Relaxed surfaces of Ni2PO5 (Pnma)

Miller indices refer to the conventional cell with roughly a = 7.2 Å, b = 6.2 Å, c = 7.3 Å. A slab's termination, or an adsorbate's site, needn't be the most stable one. Unless it was free, the lattice is the bulk crystal's, which may come from another functional.

A (001) slab (16 Ni, 40 O and 8 P atoms, net moment 9.8 μB), relaxed in r2SCAN:
64
Lattice="6.2451 0 0 0.0833 7.0396 0 0 0 29.113" pbc="T T F"
O 6.018 4.442 6.971
O 3.474 4.495 7.009
Ni 1.622 4.635 7.442
P 4.762 4.42 7.855
O 1.595 6.329 8.045
O 4.798 5.788 8.698
O 4.74 3.224 8.783
Ni 0.064 0 9.017
Ni 3.147 7.026 9.01
O 1.568 3.793 9.14
O 1.541 1.288 9.245
O 4.713 0.761 9.96
P 1.583 2.615 10.049
Ni 4.722 2.554 10.611
O 0.426 6.094 10.718
O 2.864 6.071 10.73
O 0.37 2.589 11.013
O 2.824 2.579 10.958
Ni 4.772 6.048 11.018
O 4.771 4.229 11.654
P 1.641 6.175 11.678
O 1.566 0.371 12.516
O 1.604 4.88 12.538
Ni 3.16 3.507 12.708
Ni 6.27 3.508 12.707
O 4.715 2.145 12.879
O 4.775 6.657 12.867
P 4.674 0.839 13.727
O 1.535 2.791 13.738
Ni 1.537 0.988 14.365
O 5.923 4.428 14.409
O 3.488 4.439 14.456
O 3.447 0.919 14.657
O 5.881 0.909 14.704
Ni 1.579 4.508 14.748
P 4.716 4.359 15.386
O 1.577 6.311 15.374
O 4.733 3.138 16.246
O 4.757 5.664 16.234
Ni 3.202 7.027 16.405
Ni 6.311 7.028 16.406
O 1.563 1.36 16.575
O 1.607 3.89 16.597
P 1.599 2.656 17.435
O 4.73 0.709 17.459
Ni 4.73 2.528 18.095
O 0.411 6.109 18.1
O 2.866 6.099 18.155
O 0.384 2.574 18.395
O 2.822 2.552 18.383
Ni 4.763 6.074 18.501
P 1.624 6.135 19.064
O 4.755 4.281 19.153
O 1.582 4.808 19.868
O 1.526 0.273 19.973
Ni 0.105 3.52 20.096
Ni 3.105 3.506 20.103
O 4.782 6.744 20.33
O 4.756 2.268 20.415
O 1.553 2.809 21.068
P 4.72 0.901 21.258
Ni 1.58 1.115 21.67
O 5.977 0.922 22.142
O 3.433 0.975 22.104

A (100) slab (16 Ni, 40 O and 8 P atoms, net moment 12.1 μB), relaxed in r2SCAN:
64
Lattice="6.2451 0 0 0 7.4117 0 0 0 28.8257" pbc="T T F"
O 1.568 4.075 6.818
P 1.569 4.787 8.104
O 0.326 5.819 8.158
O 2.807 5.821 8.162
Ni 4.688 5.248 8.27
O 1.575 0.863 8.493
O 4.65 3.412 8.645
Ni 0.096 7.391 9.155
Ni 3.038 7.387 9.184
O 1.567 3.987 9.394
O 4.699 6.57 9.71
O 5.912 1.662 9.944
P 4.68 2.599 9.907
O 3.452 1.659 10.005
Ni 1.555 2.139 10.07
O 1.554 7.209 10.571
O 4.71 3.469 11.186
Ni 4.725 5.792 11.628
O 0.381 5.359 11.729
O 2.827 5.428 11.743
O 1.528 2.707 11.931
P 1.588 6.323 11.853
O 4.755 0.206 12.254
Ni 0.033 3.69 12.647
Ni 3.163 3.684 12.646
O 1.551 7.183 13.071
O 4.785 4.677 13.352
P 4.723 1.037 13.492
O 3.482 1.944 13.58
O 5.927 2.02 13.567
Ni 1.574 1.632 13.665
O 1.593 3.879 14.04
O 4.777 0.173 14.785
Ni 4.797 5.337 15.16
O 2.888 5.649 15.245
P 1.647 4.742 15.333
O 0.443 5.725 15.259
O 1.585 0.971 15.474
O 4.819 3.477 15.754
Ni 0.092 7.396 16.178
Ni 3.207 7.39 16.179
O 1.615 3.912 16.572
O 4.842 6.413 16.895
P 4.782 2.617 16.973
O 3.543 1.722 17.083
O 5.989 1.653 17.097
Ni 1.646 2.086 17.198
O 1.66 7.175 17.64
O 4.816 3.503 18.255
O 2.919 5.365 18.82
Ni 4.815 5.844 18.756
O 0.458 5.368 18.882
P 1.69 6.305 18.919
O 1.671 2.864 19.116
O 4.803 0.281 19.432
Ni 3.333 3.681 19.641
Ni 0.029 3.685 19.67
O 1.72 7.118 20.18
O 4.795 4.569 20.333
Ni 1.682 1.543 20.556
P 4.801 1.081 20.722
O 3.564 2.115 20.664
O 6.044 2.113 20.667
O 4.803 0.369 22.008

A (101) slab (24 Ni, 60 O and 12 P atoms, net moment 14.6 μB), relaxed in r2SCAN with the first 51 atoms held:
96
Lattice="6.2451 0 0 0.0833 10.222 0 0 0 30.8856" pbc="T T F"
O 5.929 4.513 11.534
O 3.494 4.481 11.579
O 4.745 2.289 11.847
Ni 1.584 4.321 11.832
O 4.786 7.14 12.094
P 4.725 3.75 12.153
P 1.604 1.098 12.347
O 1.626 7.93 12.406
Ni 4.744 0.527 12.668
O 1.584 2.559 12.653
O 2.834 0.367 12.921
O 0.399 0.335 12.966
O 1.585 5.104 13.575
P 4.767 7.37 13.569
O 4.769 4.023 13.687
O 4.811 8.888 13.921
Ni 1.626 7.02 14.123
O 5.971 6.713 14.3
O 3.536 6.759 14.27
O 4.785 0.976 14.61
Ni 0.083 4.848 14.802
Ni 3.206 4.848 14.802
Ni 0.125 9.959 14.802
Ni 3.248 9.959 14.802
O 1.626 8.72 14.995
O 2.876 2.937 15.334
O 0.441 2.983 15.305
Ni 4.786 2.676 15.481
O 1.601 0.808 15.684
O 1.643 5.673 15.917
P 1.645 2.326 16.035
O 4.827 4.592 16.03
O 6.013 9.361 16.639
O 3.578 9.329 16.684
Ni 1.668 9.169 16.936
O 4.828 7.137 16.952
O 4.786 1.766 17.198
P 4.808 8.598 17.257
O 1.626 2.556 17.51
P 1.687 5.946 17.452
Ni 4.827 5.375 17.772
O 1.667 7.407 17.757
O 2.917 5.215 18.025
O 0.482 5.183 18.07
P 4.767 1.996 18.674
O 1.668 9.952 18.679
O 4.852 8.871 18.791
O 4.811 3.514 19.025
Ni 1.626 1.646 19.227
O 5.971 1.339 19.404
O 3.536 1.385 19.374
O 4.894 2.261 6.979
P 4.74 2.5 8.412
O 1.491 0.308 8.564
O 4.747 3.992 8.869
O 3.457 1.869 9.078
Ni 1.566 2.128 9.119
O 5.926 1.844 9.288
O 4.735 6.356 9.576
Ni 0.063 0.02 9.725
Ni 3.063 0.006 9.693
O 1.595 3.901 9.677
Ni 3.273 5.09 9.717
Ni 6.201 5.099 9.689
O 0.444 8.363 10.144
O 2.877 8.304 10.198
Ni 4.777 7.984 10.394
O 1.591 6.185 10.515
O 4.82 9.904 10.716
O 1.581 0.838 10.814
P 1.644 7.684 10.92
O 4.88 5.838 19.746
Ni 0.141 4.601 19.907
Ni 3.252 4.599 19.902
Ni 0.197 9.711 19.915
Ni 3.268 9.711 19.935
O 1.631 3.361 20.022
O 0.536 7.841 20.378
Ni 4.887 7.578 20.454
O 2.985 7.804 20.503
O 1.704 5.673 20.723
O 1.644 0.347 21.038
O 4.942 9.464 21.086
P 1.725 7.174 21.203
O 3.584 4.085 21.797
O 6.038 4.117 21.754
Ni 1.687 3.734 21.968
O 4.854 1.925 22.071
P 4.822 3.394 22.47
P 1.681 0.607 22.61
O 1.632 7.329 22.653
Ni 4.825 0.156 22.756
O 1.697 2.117 22.872
O 3.057 10.213 23.143
O 0.415 0.007 23.211
O 4.846 3.623 23.941

A (102) slab (32 Ni, 80 O and 16 P atoms, net moment 18 μB), relaxed in r2SCAN with the first 52 atoms held:
128
Lattice="6.2451 0 0 0.1666 15.9109 0 0 0 27.1385" pbc="T T F"
O 4.785 2.5 11.35
O 4.727 0.091 11.438
O 0.441 4.624 11.364
O 2.876 4.589 11.407
P 4.808 10.569 11.412
O 4.827 6.381 11.535
Ni 4.786 4.39 11.63
O 4.828 9.086 11.592
P 4.85 14.451 11.593
Ni 0.042 1.388 11.93
Ni 3.164 1.388 11.93
Ni 1.709 14.298 12.23
P 1.645 4.236 12.267
O 1.667 9.601 12.268
O 1.668 12.307 12.325
O 1.601 2.686 12.421
P 1.687 8.119 12.447
O 1.543 0.277 12.509
O 3.619 14.098 12.452
O 6.054 14.063 12.495
O 4.852 11.319 12.778
Ni 4.827 7.681 12.934
O 2.917 7.61 13.225
O 0.482 7.595 13.278
O 4.786 4.079 13.548
O 1.626 4.927 13.59
Ni 0.167 12.458 13.569
Ni 3.289 12.458 13.569
O 3.494 1.396 13.914
O 5.929 1.411 13.861
Ni 1.584 1.325 14.204
O 1.726 13.598 14.361
O 4.869 8.729 14.629
O 0.524 10.853 14.643
P 4.725 0.887 14.691
O 4.811 6.32 14.718
O 2.959 10.819 14.686
O 4.91 12.61 14.814
P 4.767 4.769 14.872
Ni 4.869 10.619 14.909
O 4.911 15.316 14.871
Ni 0.125 7.618 15.209
Ni 3.248 7.618 15.209
Ni 1.626 4.616 15.509
P 1.728 10.466 15.546
O 1.751 15.83 15.547
O 1.585 2.625 15.604
O 3.536 4.416 15.731
O 1.684 8.915 15.7
P 1.77 14.348 15.726
O 5.971 4.382 15.774
O 1.626 6.506 15.789
O 4.886 7.646 6.932
O 6.041 4.696 7.321
O 3.489 4.723 7.355
Ni 0.083 0.167 7.473
O 1.521 1.246 7.771
Ni 1.635 4.748 7.783
O 0.508 14.213 7.993
P 4.771 4.285 8.081
O 4.826 12.239 8.147
O 2.971 14.145 8.057
O 4.828 9.818 8.244
O 4.742 0.02 8.335
O 4.776 2.778 8.295
P 4.799 8.244 8.265
Ni 4.819 14.064 8.425
Ni 3.345 11.09 8.672
Ni 6.271 11.076 8.662
P 1.741 13.828 8.898
O 1.633 12.254 9.003
O 1.681 3.37 9.106
O 1.588 6.118 9.087
O 3.533 7.857 9.119
Ni 1.633 8.062 9.078
O 1.635 9.904 9.07
P 1.624 1.872 9.166
O 5.991 7.855 9.246
O 4.786 5.051 9.482
Ni 4.72 1.411 9.666
O 2.827 1.303 9.958
O 0.401 1.358 10.011
O 1.686 14.472 10.249
Ni 0.065 6.217 10.287
Ni 3.246 6.211 10.27
O 4.884 13.734 10.288
O 3.574 11.079 10.632
O 6.016 11.088 10.601
Ni 1.665 10.998 10.903
O 1.657 7.374 11.076
O 4.757 1.633 16.062
Ni 4.907 13.921 16.234
O 0.559 13.827 16.538
O 3.001 13.837 16.505
Ni 0.108 2.791 16.85
Ni 3.172 2.794 16.869
O 4.837 10.457 16.889
O 1.726 11.179 16.854
O 3.609 7.617 17.157
O 6.035 7.723 17.154
Ni 1.69 7.594 17.483
O 1.648 3.953 17.657
O 0.426 1.157 17.884
O 2.882 1.146 18.024
O 4.934 5.639 18.044
P 4.841 7.133 17.972
Ni 4.784 0.947 18.057
O 4.842 2.893 18.05
O 4.893 12.669 18.141
O 4.938 15.016 18.058
P 4.908 11.092 18.243
Ni 3.19 13.815 18.463
Ni 0.268 13.853 18.479
Ni 1.676 10.862 18.718
O 1.735 6.222 18.847
O 1.784 8.989 18.828
P 1.611 0.764 18.871
O 1.729 15.1 18.889
O 1.679 12.683 18.999
P 1.7 4.716 19.059
O 6.096 10.7 19.111
O 3.639 10.757 19.119
Ni 4.848 4.256 19.361
O 4.789 7.772 19.367
Ni 3.386 8.896 19.656
O 0.441 4.308 19.836
O 2.992 4.273 19.769
O 1.521 1.357 20.205
